Relaxed structures from a DFT study of interstitial H in amorphous InGaZnO4 (cooled at 3 K/ps)

They can include metastable forms and reference structures, such as a clean host or a free molecule. Learned potentials proposed many of the starting structures, and made any amorphous part.

A periodic cell (Ga24HIn24O96Zn24, charge +1), relaxed in r2SCAN:
169
Lattice="12.9457 0 0 0 12.9457 0 0 0 12.9457" pbc="T T T"
Zn 3.486 4.879 0.043
In 11.125 8.28 0.034
O 2.258 6.309 0.142
O 8.177 12.922 0.084
O 5.576 1.173 0.159
Zn 1.092 2.466 0.202
Zn 3.353 7.882 0.166
O 5.234 7.764 0.399
O 12.384 6.577 0.48
Ga 4.626 12.51 0.607
O 9.458 7.415 0.818
Ga 9.765 0.572 0.916
O 5.178 4.362 0.885
Ga 11.889 4.758 0.921
In 2.298 10.496 0.911
Zn 12.375 11.474 0.989
Zn 7.211 1.615 1.3
O 12.189 9.517 1.293
Ga 9.236 3.655 1.401
O 7.634 10.08 1.413
In 6.351 5.973 1.522
In 4.316 2.466 1.594
O 4.402 10.811 1.592
Zn 5.798 9.317 1.651
O 10.823 12.291 1.731
O 2.341 8.597 1.919
Ga 8.618 8.598 1.905
O 3.769 0.486 2.044
O 0.859 1.957 2.023
In 1.081 6.781 1.958
O 1.121 11.7 2.06
O 9.078 1.778 2.24
O 7.947 4.721 2.157
O 0.427 4.844 2.204
O 10.819 4.09 2.315
O 7.071 7.736 2.398
Zn 1.927 0.496 2.576
O 6.097 2.115 2.806
O 2.963 6.294 3.046
Ga 1.18 3.423 3.052
O 3.079 3.497 3.079
Ga 11.823 9.178 3.05
O 9.913 9.084 3.206
O 12.737 7.635 3.409
Ga 3.231 8.073 3.502
O 5.667 5.692 3.622
O 4.873 8.872 3.566
Zn 4.54 10.88 3.622
Zn 10.993 12.157 3.601
Ga 3.947 4.958 3.826
Zn 1.024 11.301 4.026
Ga 5.889 0.887 4.127
O 12.175 10.663 4.069
Zn 9.255 1.695 4.232
Zn 11.301 4.296 4.183
In 7.697 4.695 4.163
O 5.909 12.01 4.321
In 6.491 7.702 4.424
O 1.321 0.281 4.562
O 0.097 3.378 4.576
O 8.404 6.627 4.576
O 2.871 10.92 4.713
Ga 9.296 9.699 4.835
O 11.071 0.753 4.933
O 9.451 3.54 4.949
O 9.451 11.556 4.916
O 4.34 1.361 5.032
O 2.286 7.976 5.042
O 7.478 9.528 5.119
O 7.548 1.031 5.155
In 0.325 7.067 5.333
O 11.365 5.921 5.396
In 0.145 1.647 5.644
O 3.954 4.501 5.627
Zn 7.408 11.816 5.569
Ga 9.747 6.752 5.787
In 3.014 12.819 5.84
O 6.838 4.117 5.893
Ga 3.877 2.751 6.17
O 9.942 8.581 6.168
Ga 10.409 12.516 6.241
O 6.102 7.37 6.448
In 2.133 9.568 6.36
Zn 6.932 2.258 6.511
O 0.192 8.777 6.497
O 2.274 1.97 6.713
Ga 9.356 3.82 6.827
In 5.518 5.414 6.832
O 0.809 5.758 6.904
O 1.787 11.48 7.148
O 9.105 5.636 7.164
In 7.298 9.062 7.192
O 11.386 11.261 7.167
O 11.116 3.565 7.327
Zn 11.925 5.314 7.387
O 7.979 11.214 7.393
O 5.239 2.541 7.487
In 11.482 9.131 7.623
O 4.221 12.711 7.578
O 9.855 0.552 7.688
O 12.851 1.074 7.689
O 3.098 8.362 7.811
O 8.201 2.813 7.912
In 2.108 6.537 8.223
O 11.281 7.065 8.226
O 5.689 9.886 8.206
Zn 11.114 1.909 8.343
O 3.926 5.551 8.251
In 0.053 11.918 8.358
Ga 4.891 1.131 8.648
Zn 3.085 11.669 8.69
In 1.692 1.755 8.755
O 6.514 5.264 8.878
O 8.054 8.198 8.891
Zn 6.618 11.399 8.919
Ga 4.454 8.825 8.957
In 9.561 11.857 8.976
In 8.548 6.232 9.074
Ga 7.302 3.588 9.33
O 10.332 9.775 9.279
O 0.263 9.984 9.286
H 8.577 1.428 9.434
O 6.182 0.189 9.518
O 3.545 1.687 9.727
O 1.621 12.659 9.655
Ga 4.876 5.726 9.782
O 3.478 10.185 9.81
O 1.446 3.466 9.896
Ga 11.373 7.008 10.023
O 11.447 12.328 9.98
O 11.392 2.556 10.183
O 8.761 4.426 10.156
O 1.903 7.196 10.166
O 5.105 7.542 10.234
O 12.361 5.472 10.255
Zn 1.742 9.156 10.301
O 8.127 11.044 10.278
O 8.778 1.185 10.357
Ga 8.885 9.112 10.377
O 6.34 2.775 10.626
Ga 12.749 3.692 10.663
O 9.658 7.134 10.743
In 11.806 10.366 10.839
Zn 3.278 3.101 10.939
O 4.383 4.74 11.188
O 12.295 8.152 11.188
Zn 11.735 0.808 11.258
In 6.837 0.805 11.397
In 9.611 2.955 11.429
Zn 4.192 10.7 11.501
Ga 1.491 12.602 11.525
O 7.471 8.884 11.633
In 0.725 6.36 11.674
O 0.623 1.219 11.762
Ga 6.231 7.607 11.772
O 10.033 9.867 11.957
O 2.711 9.384 12.135
Zn 6.318 3.991 12.177
O 0.288 11.292 12.172
O 5.745 11.575 12.191
O 7.031 5.969 12.277
Zn 9.006 6.088 12.363
O 3.033 12.14 12.446
O 0.071 4.045 12.477
In 7.833 10.872 12.46
O 10.667 1.569 12.657
O 10.166 4.567 12.828
O 2.97 2.981 12.889
O 7.998 2.964 12.943

A periodic cell (Ga24HIn24O96Zn24, charge +1), relaxed in HSE06:
169
Lattice="12.9457 0 0 0 12.9457 0 0 0 12.9457" pbc="T T T"
O 7.998 2.97 0.001
Zn 3.491 4.876 0.027
In 11.136 8.283 0.028
O 5.576 1.164 0.136
O 2.25 6.304 0.143
O 8.168 12.915 0.073
Zn 1.096 2.463 0.196
Zn 3.345 7.879 0.178
O 5.231 7.773 0.398
O 12.392 6.578 0.486
Ga 4.617 12.509 0.592
O 9.47 7.432 0.804
Ga 9.754 0.568 0.906
O 5.179 4.369 0.885
Ga 11.89 4.76 0.923
In 2.325 10.489 0.942
Zn 12.374 11.46 0.995
Zn 7.207 1.609 1.292
O 12.165 9.511 1.299
Ga 9.234 3.654 1.406
O 7.632 10.063 1.381
In 6.363 5.96 1.535
In 4.313 2.464 1.58
Zn 5.797 9.316 1.647
O 4.397 10.817 1.609
O 10.821 12.304 1.726
O 2.345 8.585 1.93
Ga 8.621 8.598 1.896
O 3.754 0.496 2.004
O 0.876 1.965 2.022
In 1.085 6.771 1.967
O 1.128 11.682 2.06
O 9.077 1.779 2.232
O 7.944 4.706 2.18
O 0.422 4.847 2.218
O 10.818 4.096 2.311
O 7.083 7.723 2.4
Zn 1.92 0.49 2.569
O 6.074 2.076 2.788
Ga 1.19 3.425 3.05
O 3.087 3.505 3.066
O 2.952 6.292 3.076
Ga 11.815 9.168 3.052
O 9.904 9.085 3.207
O 12.75 7.639 3.415
Ga 3.235 8.067 3.511
O 5.668 5.697 3.621
O 4.878 8.861 3.568
Zn 4.547 10.869 3.644
Zn 10.982 12.145 3.595
Ga 3.953 4.955 3.827
Zn 1.025 11.301 4.029
Ga 5.885 0.877 4.13
O 12.174 10.657 4.055
Zn 9.247 1.707 4.227
Zn 11.322 4.299 4.175
In 7.715 4.718 4.182
O 5.925 12.003 4.319
In 6.502 7.703 4.42
O 1.326 0.273 4.568
O 0.106 3.353 4.571
O 8.414 6.634 4.594
O 2.875 10.925 4.737
Ga 9.303 9.69 4.845
O 11.074 0.744 4.933
O 9.455 11.545 4.931
O 4.335 1.339 5.034
O 9.45 3.549 4.959
O 2.284 8.003 5.044
O 7.541 1.042 5.15
O 7.493 9.505 5.144
In 0.335 7.096 5.338
O 11.384 5.927 5.39
In 0.151 1.63 5.634
O 3.966 4.481 5.623
Zn 7.423 11.821 5.568
Ga 9.77 6.756 5.789
O 6.829 4.139 5.888
In 3.006 12.814 5.854
O 9.996 8.575 6.146
Ga 3.885 2.733 6.168
Ga 10.422 12.517 6.24
O 6.095 7.368 6.43
In 2.139 9.574 6.372
Zn 6.947 2.284 6.508
O 0.203 8.795 6.499
O 2.28 1.961 6.713
Ga 9.382 3.835 6.834
In 5.511 5.424 6.822
O 0.831 5.792 6.899
O 9.134 5.647 7.172
In 7.262 9.062 7.202
O 11.386 11.261 7.175
O 1.775 11.476 7.155
O 11.13 3.572 7.335
Zn 11.951 5.32 7.373
O 7.968 11.206 7.398
O 5.244 2.511 7.475
In 11.496 9.128 7.622
O 4.205 12.698 7.585
O 9.857 0.535 7.692
O 12.856 1.07 7.672
O 3.104 8.37 7.812
O 8.214 2.838 7.907
O 3.937 5.575 8.243
In 2.123 6.553 8.221
O 11.324 7.073 8.229
O 5.687 9.881 8.24
Zn 11.12 1.907 8.341
In 0.046 11.919 8.363
Ga 4.884 1.117 8.644
In 1.688 1.752 8.744
Zn 3.061 11.668 8.703
O 6.518 5.267 8.869
O 8.071 8.199 8.868
Zn 6.632 11.402 8.939
In 9.575 11.818 8.942
Ga 4.444 8.828 8.976
In 8.541 6.237 9.064
Ga 7.317 3.598 9.33
O 10.335 9.766 9.262
O 0.25 9.995 9.294
H 8.585 1.442 9.438
O 6.155 0.183 9.548
O 3.536 1.696 9.699
O 1.603 12.669 9.658
Ga 4.887 5.728 9.774
O 3.459 10.176 9.821
O 1.425 3.44 9.892
Ga 11.38 7.005 10.021
O 11.432 12.325 9.966
O 11.383 2.566 10.187
O 8.76 4.443 10.159
O 1.884 7.193 10.158
O 5.108 7.539 10.24
O 12.362 5.474 10.287
Zn 1.722 9.152 10.313
O 8.15 11.05 10.276
O 8.755 1.24 10.37
Ga 8.893 9.107 10.372
O 6.34 2.801 10.619
Ga 12.744 3.691 10.673
O 9.658 7.13 10.717
In 11.789 10.372 10.829
Zn 3.277 3.1 10.924
O 4.371 4.747 11.17
O 12.295 8.146 11.19
Zn 11.722 0.813 11.252
In 6.841 0.845 11.391
In 9.612 2.974 11.435
Zn 4.159 10.688 11.518
Ga 1.467 12.591 11.529
O 7.462 8.891 11.606
In 0.721 6.373 11.681
O 0.609 1.206 11.774
Ga 6.231 7.612 11.782
O 10.043 9.842 11.933
Zn 6.326 4.003 12.182
O 2.684 9.383 12.16
O 0.244 11.303 12.156
O 5.72 11.54 12.208
O 7.031 5.983 12.297
Zn 9.012 6.1 12.355
In 7.799 10.875 12.44
O 3.009 12.126 12.45
O 0.059 4.036 12.485
O 10.64 1.565 12.645
O 10.158 4.569 12.836
O 2.977 2.981 12.879

A periodic cell (Ga24HIn24O96Zn24, charge +1), relaxed in r2SCAN:
169
Lattice="12.9457 0 0 0 12.9457 0 0 0 12.9457" pbc="T T T"
O 2.938 3.012 0.007
O 10.067 4.481 0.003
O 2.251 6.353 0.028
Zn 1.068 2.461 0.108
Zn 3.402 7.888 0.153
In 11.164 8.434 0.172
O 8.259 0.076 0.305
O 5.26 7.86 0.391
O 12.417 6.654 0.536
Ga 4.575 12.553 0.592
O 9.512 7.44 0.814
In 2.32 10.497 0.836
O 5.093 4.442 0.929
Ga 12.028 4.82 0.906
Ga 9.902 0.618 1.006
Zn 12.379 11.458 1.008
Zn 7.363 1.771 1.306
O 12.383 9.513 1.427
O 7.694 10.053 1.449
In 6.311 5.993 1.528
O 4.38 10.816 1.526
In 4.291 2.52 1.62
Zn 5.841 9.394 1.614
Ga 9.457 3.818 1.666
O 0.9 1.93 1.949
O 2.409 8.598 1.886
O 10.947 12.382 1.869
In 1.142 6.804 1.963
Ga 8.661 8.567 1.952
O 3.834 0.494 2.088
O 7.899 4.618 2.127
O 0.628 4.813 2.062
O 1.19 11.698 2.053
O 9.238 1.978 2.219
O 11.002 4.382 2.422
O 7.116 7.692 2.395
Zn 1.964 0.497 2.58
O 6.114 2.073 2.677
Ga 1.212 3.384 3.009
O 2.995 6.303 3.062
O 3.099 3.461 3.16
O 9.991 9.066 3.224
Ga 11.927 9.144 3.157
O 12.853 7.607 3.519
Ga 3.285 8.087 3.473
O 4.913 8.907 3.51
Zn 4.514 10.914 3.536
O 5.665 5.69 3.621
Zn 11.099 12.133 3.716
Ga 3.943 4.957 3.865
Ga 5.86 0.879 4.026
Zn 1.09 11.336 4.015
In 7.676 4.733 4.159
O 12.267 10.63 4.179
O 5.936 12.01 4.16
Zn 9.315 1.721 4.284
Zn 11.404 4.391 4.312
In 6.477 7.69 4.394
O 0.132 3.351 4.529
O 1.348 0.309 4.586
O 8.414 6.64 4.599
O 2.938 10.982 4.725
Ga 9.301 9.683 4.83
O 9.478 3.612 4.874
O 9.447 11.538 4.919
O 11.053 0.754 4.995
O 7.545 1.065 5.022
O 4.346 1.336 5.006
O 2.365 8.029 5.033
O 7.483 9.497 5.078
O 11.386 6.015 5.439
Zn 7.408 11.835 5.398
In 0.456 7.075 5.464
In 0.171 1.671 5.683
O 3.926 4.484 5.666
O 6.778 4.116 5.838
Ga 9.744 6.787 5.829
In 3.033 12.846 5.93
Ga 3.871 2.716 6.176
O 9.982 8.608 6.162
In 2.266 9.616 6.316
Ga 10.357 12.478 6.289
Zn 6.874 2.256 6.41
O 5.971 7.366 6.373
Ga 9.377 3.856 6.749
O 2.291 1.932 6.806
O 0.784 5.558 6.831
O 0.367 8.693 6.792
In 5.5 5.394 6.875
In 7.091 9.085 7.132
O 11.407 11.225 7.082
O 11.142 3.584 7.227
O 9.148 5.645 7.202
O 1.817 11.496 7.167
O 7.674 11.337 7.268
O 5.222 2.425 7.439
Zn 11.855 5.375 7.392
In 11.425 9.177 7.639
O 9.861 0.611 7.656
O 12.827 1.106 7.72
O 8.257 2.756 7.687
O 4.306 12.672 7.703
O 2.947 8.62 8.02
O 11.411 7.1 8.236
O 5.543 9.826 8.24
Zn 6.042 11.702 8.208
Zn 11.109 2 8.317
O 3.901 5.413 8.338
In 12.938 11.956 8.304
In 1.884 5.452 8.51
O 7.952 8.137 8.725
O 6.482 5.268 8.808
Zn 3.042 11.56 8.766
Ga 4.925 1.279 8.89
In 1.598 1.789 8.911
Zn 1.187 8.541 8.869
In 8.37 6.081 9.102
Ga 4.344 8.836 9.168
O 0.025 10.021 9.171
In 9.258 12.507 9.292
Ga 7.637 2.913 9.378
O 1.027 3.741 9.44
O 10.372 9.325 9.534
O 1.59 12.605 9.611
O 3.425 1.758 9.82
Ga 4.96 5.616 9.803
O 5.781 12.764 9.841
O 1.682 6.983 9.879
Ga 11.132 7.267 10.027
O 11.344 12.394 9.952
O 6.05 2.398 10.106
Ga 8.606 9.198 10.096
O 3.639 10.285 10.144
O 11.313 2.611 10.177
O 8.631 4.226 10.194
O 8.544 1.332 10.273
O 5.047 7.469 10.324
O 8.302 11.093 10.37
O 12.09 5.692 10.528
Ga 12.539 3.926 10.62
O 9.432 6.988 10.698
In 11.712 10.453 10.86
Zn 4.872 11.396 10.999
Zn 11.85 0.866 11.206
O 4.627 4.577 11.246
O 12.166 8.289 11.266
Zn 4.051 2.512 11.428
H 2.68 9.595 11.363
In 6.841 0.82 11.531
O 0.777 1.327 11.495
In 9.591 2.897 11.539
Ga 1.53 12.598 11.479
In 0.659 6.728 11.647
O 7.472 8.983 11.57
Ga 6.267 7.662 11.778
Zn 6.335 4.119 12.191
O 2.277 9.152 12.152
O 0.216 11.459 12.158
O 7.056 6.037 12.343
O 12.9 3.947 12.439
Zn 9.047 6.098 12.397
O 10.244 10.249 12.408
O 6.025 11.803 12.431
O 3.074 12.092 12.377
O 10.744 1.518 12.635
O 7.648 2.765 12.592
In 8.142 10.921 12.571
O 5.164 1.349 12.789
Zn 3.426 4.884 12.857

A periodic cell (Ga24HIn24O96Zn24, charge +1), relaxed in HSE06:
169
Lattice="12.9457 0 0 0 12.9457 0 0 0 12.9457" pbc="T T T"
O 2.946 3.028 0.001
O 10.046 4.478 0.007
O 2.246 6.354 0.024
Zn 1.078 2.473 0.117
Zn 3.394 7.89 0.158
In 11.171 8.44 0.17
O 8.266 0.06 0.298
O 5.259 7.869 0.388
O 12.427 6.653 0.545
Ga 4.569 12.566 0.578
O 9.523 7.455 0.801
O 5.102 4.451 0.925
Ga 12.038 4.824 0.919
In 2.355 10.503 0.854
Ga 9.9 0.615 1.003
Zn 12.386 11.446 1.016
Zn 7.369 1.759 1.3
O 12.359 9.506 1.437
O 7.696 10.031 1.417
In 6.327 5.981 1.536
O 4.387 10.831 1.53
In 4.29 2.528 1.604
Zn 5.838 9.395 1.607
Ga 9.456 3.818 1.669
O 2.409 8.593 1.895
Ga 8.664 8.562 1.948
O 10.959 12.399 1.87
O 0.911 1.945 1.958
In 1.146 6.804 1.972
O 3.818 0.513 2.054
O 0.625 4.823 2.085
O 1.203 11.683 2.053
O 9.235 1.978 2.213
O 7.905 4.614 2.156
O 11.003 4.375 2.417
O 7.129 7.676 2.396
Zn 1.956 0.495 2.571
O 6.097 2.048 2.65
Ga 1.222 3.39 3.017
O 3.109 3.473 3.148
O 2.982 6.308 3.096
O 9.984 9.061 3.226
Ga 11.92 9.133 3.164
O 12.864 7.609 3.529
Ga 3.28 8.089 3.485
O 4.912 8.899 3.505
Zn 4.515 10.906 3.549
O 5.668 5.691 3.615
Zn 11.08 12.115 3.718
Ga 3.949 4.96 3.866
Ga 5.855 0.879 4.016
Zn 1.093 11.331 4.015
O 5.947 12.013 4.12
In 7.684 4.75 4.179
O 12.268 10.624 4.168
Zn 9.304 1.727 4.286
Zn 11.415 4.391 4.309
In 6.48 7.688 4.383
O 0.134 3.326 4.532
O 1.349 0.299 4.591
O 8.416 6.64 4.62
O 2.943 10.982 4.75
Ga 9.303 9.666 4.839
O 9.474 3.615 4.884
O 9.45 11.52 4.935
O 11.042 0.737 5.01
O 7.53 1.078 5.009
O 4.342 1.317 5.002
O 2.355 8.059 5.039
O 7.493 9.464 5.076
O 11.396 6.015 5.436
Zn 7.4 11.82 5.365
In 0.462 7.094 5.474
In 0.162 1.642 5.665
O 3.938 4.469 5.66
O 6.773 4.143 5.844
Ga 9.758 6.786 5.833
In 3.025 12.843 5.937
O 10.025 8.6 6.147
Ga 3.878 2.703 6.166
O 5.947 7.371 6.347
In 2.261 9.621 6.336
Ga 10.354 12.464 6.306
Zn 6.881 2.28 6.403
O 2.297 1.924 6.795
Ga 9.391 3.862 6.756
O 0.798 5.588 6.84
O 0.365 8.702 6.798
In 5.483 5.413 6.87
In 7.053 9.083 7.124
O 11.411 11.222 7.1
O 11.145 3.589 7.239
O 9.172 5.648 7.211
O 7.609 11.295 7.215
O 1.805 11.498 7.171
O 5.221 2.402 7.424
Zn 11.866 5.383 7.383
O 9.864 0.582 7.684
O 12.836 1.099 7.702
O 8.268 2.758 7.68
In 11.426 9.177 7.65
O 4.287 12.667 7.703
O 2.935 8.649 8.042
O 11.44 7.111 8.247
Zn 6.019 11.689 8.194
Zn 11.123 1.999 8.313
O 3.889 5.423 8.338
O 5.54 9.805 8.275
In 12.939 11.954 8.312
In 1.88 5.44 8.519
O 7.977 8.146 8.685
O 6.466 5.328 8.79
Zn 3.023 11.566 8.776
Ga 4.926 1.276 8.882
In 1.609 1.789 8.878
Zn 1.169 8.525 8.87
In 8.359 6.082 9.088
Ga 4.326 8.845 9.197
O 0.019 10.026 9.18
Ga 7.659 2.88 9.375
O 1.022 3.725 9.434
In 9.306 12.529 9.355
O 10.376 9.318 9.541
O 1.573 12.625 9.614
O 3.423 1.766 9.798
Ga 4.954 5.632 9.795
O 5.787 12.768 9.826
O 1.656 6.962 9.882
Ga 11.131 7.256 10.03
O 11.362 12.395 9.973
O 6.062 2.388 10.082
Ga 8.601 9.206 10.065
O 11.307 2.613 10.184
O 8.61 4.217 10.186
O 3.636 10.302 10.159
O 8.545 1.33 10.29
O 5.032 7.474 10.34
O 8.319 11.099 10.362
O 12.092 5.679 10.537
Ga 12.54 3.916 10.625
O 9.43 6.959 10.671
In 11.715 10.444 10.863
Zn 4.885 11.414 10.988
Zn 11.858 0.88 11.229
O 4.638 4.578 11.23
O 12.161 8.272 11.273
Zn 4.04 2.517 11.413
H 2.709 9.633 11.389
In 6.829 0.828 11.526
O 0.777 1.317 11.531
In 9.581 2.911 11.544
O 7.47 8.984 11.535
Ga 1.517 12.591 11.486
In 0.648 6.709 11.653
Ga 6.267 7.67 11.784
Zn 6.341 4.13 12.187
O 2.304 9.188 12.171
O 0.195 11.461 12.152
O 12.89 3.948 12.446
O 7.054 6.049 12.357
Zn 9.048 6.109 12.391
O 10.248 10.245 12.398
O 6.028 11.819 12.427
O 3.063 12.096 12.383
O 10.716 1.524 12.63
O 7.64 2.756 12.583
In 8.15 10.914 12.557
O 5.155 1.355 12.764
Zn 3.442 4.893 12.842

A periodic cell (Ga24HIn24O96Zn24, charge +1), relaxed in r2SCAN:
169
Lattice="12.9457 0 0 0 12.9457 0 0 0 12.9457" pbc="T T T"
Zn 3.44 4.836 0.069
O 2.286 6.286 0.115
Zn 3.349 7.924 0.107
In 11.083 8.307 0.054
O 5.455 1.127 0.161
O 8.181 12.93 0.158
Zn 1.023 2.385 0.273
O 5.196 7.807 0.388
O 12.416 6.617 0.474
Ga 4.612 12.417 0.689
O 9.46 7.38 0.849
In 2.229 10.416 0.779
Ga 9.773 0.587 0.913
O 5.119 4.352 0.915
Ga 11.997 4.81 0.953
Zn 12.378 11.501 1.014
Zn 7.185 1.684 1.233
O 12.129 9.551 1.304
In 6.304 5.953 1.519
O 7.655 10.045 1.467
In 4.289 2.41 1.584
Ga 9.386 3.732 1.563
Zn 5.791 9.344 1.632
O 4.309 10.735 1.614
O 10.844 12.355 1.766
O 2.369 8.592 1.947
In 1.143 6.803 1.952
Ga 8.617 8.553 1.953
O 1.154 11.656 2.03
O 3.772 0.429 2.109
O 0.848 1.914 2.104
O 7.886 4.603 2.104
O 9.112 1.91 2.161
O 0.543 4.851 2.183
O 10.915 4.29 2.385
O 7.059 7.686 2.39
Zn 1.929 0.447 2.618
O 6.101 2.096 2.768
Ga 1.211 3.415 3.071
O 3.099 3.462 3.089
O 3.007 6.29 3.055
Ga 11.82 9.167 3.058
O 9.913 9.054 3.247
O 12.75 7.629 3.394
Ga 3.263 8.071 3.515
O 5.685 5.665 3.624
O 4.902 8.869 3.587
Zn 4.513 10.869 3.615
Zn 11.016 12.145 3.629
Ga 3.961 4.932 3.818
Zn 1.059 11.269 4.004
Ga 5.873 0.862 4.078
In 7.683 4.706 4.139
O 12.198 10.651 4.068
Zn 9.266 1.702 4.237
Zn 11.351 4.336 4.271
O 5.907 11.991 4.297
In 6.502 7.703 4.426
O 1.33 0.241 4.594
O 0.12 3.39 4.59
O 8.42 6.626 4.561
O 2.887 10.924 4.742
O 11.056 0.765 4.924
O 9.468 3.569 4.896
Ga 9.308 9.695 4.873
O 9.452 11.549 4.942
O 4.346 1.355 5.01
O 7.554 1.03 5.09
O 2.303 7.981 5.051
O 7.487 9.523 5.155
In 0.334 7.093 5.321
O 11.363 5.967 5.423
In 0.168 1.64 5.634
O 3.945 4.486 5.619
Zn 7.399 11.824 5.558
Ga 9.732 6.773 5.812
O 6.848 4.133 5.879
In 3.054 12.825 5.886
Ga 3.879 2.731 6.172
O 9.962 8.586 6.204
Ga 10.435 12.506 6.252
Zn 6.896 2.253 6.437
O 6.101 7.357 6.439
In 2.151 9.589 6.36
O 0.227 8.757 6.549
O 2.256 1.977 6.695
Ga 9.365 3.837 6.778
In 5.488 5.408 6.811
O 0.821 5.745 6.857
O 11.458 11.252 7.107
O 9.101 5.641 7.18
In 7.236 9.068 7.216
O 1.842 11.493 7.183
O 11.127 3.589 7.283
Zn 11.934 5.342 7.369
O 7.893 11.283 7.42
O 5.239 2.545 7.457
O 9.888 0.552 7.68
O 12.838 1.096 7.684
In 11.507 9.143 7.671
O 4.275 12.832 7.651
O 8.235 2.776 7.802
O 3.133 8.425 7.812
In 2.111 6.599 8.133
O 3.895 5.55 8.247
Zn 11.111 1.954 8.336
O 11.312 7.056 8.265
O 5.661 9.866 8.282
In 0.059 11.941 8.343
In 1.652 1.792 8.742
Zn 3.138 11.721 8.701
O 6.476 5.245 8.837
Ga 4.954 1.261 8.854
O 8.047 8.185 8.883
Zn 6.598 11.429 8.917
In 8.484 6.197 9.092
Ga 4.41 8.841 9.058
In 9.519 11.962 9.06
Ga 7.229 3.525 9.159
H 8.511 1.401 9.349
O 10.288 9.832 9.277
O 0.207 10.012 9.264
O 1.617 12.653 9.647
O 3.446 1.737 9.745
Ga 4.849 5.69 9.774
O 1.372 3.481 9.933
O 3.498 10.241 9.95
O 6.17 2.351 10.012
O 1.937 7.301 10.036
O 11.448 12.37 9.975
O 5.65 12.738 9.953
O 8.607 4.33 10.129
Ga 11.32 6.972 10.061
O 8.72 1.033 10.228
O 11.35 2.635 10.177
O 5.072 7.498 10.267
Ga 8.831 9.155 10.345
Zn 1.72 9.274 10.258
O 8.09 11.05 10.298
O 12.426 5.581 10.474
Ga 12.709 3.78 10.748
O 9.599 7.046 10.752
In 11.764 10.411 10.843
Zn 3.119 3.09 10.994
Zn 4.564 11.39 11.065
Zn 11.776 0.873 11.227
O 4.507 4.605 11.18
O 12.163 8.233 11.169
In 9.523 2.913 11.4
In 6.828 0.837 11.457
Ga 1.501 12.573 11.508
O 7.476 8.874 11.643
In 0.809 6.792 11.675
O 0.655 1.193 11.771
Ga 6.214 7.625 11.782
O 9.983 9.901 11.977
Zn 6.202 4.019 12.134
O 2.01 8.992 12.201
O 0.247 11.328 12.175
O 6.98 5.972 12.301
Zn 8.954 6.07 12.405
O 5.854 11.515 12.432
O 3.07 12.027 12.371
O 7.613 2.732 12.488
In 7.904 10.859 12.523
O 10.601 1.544 12.584
O 12.833 3.832 12.582
O 2.898 2.963 12.93
O 9.987 4.46 12.876
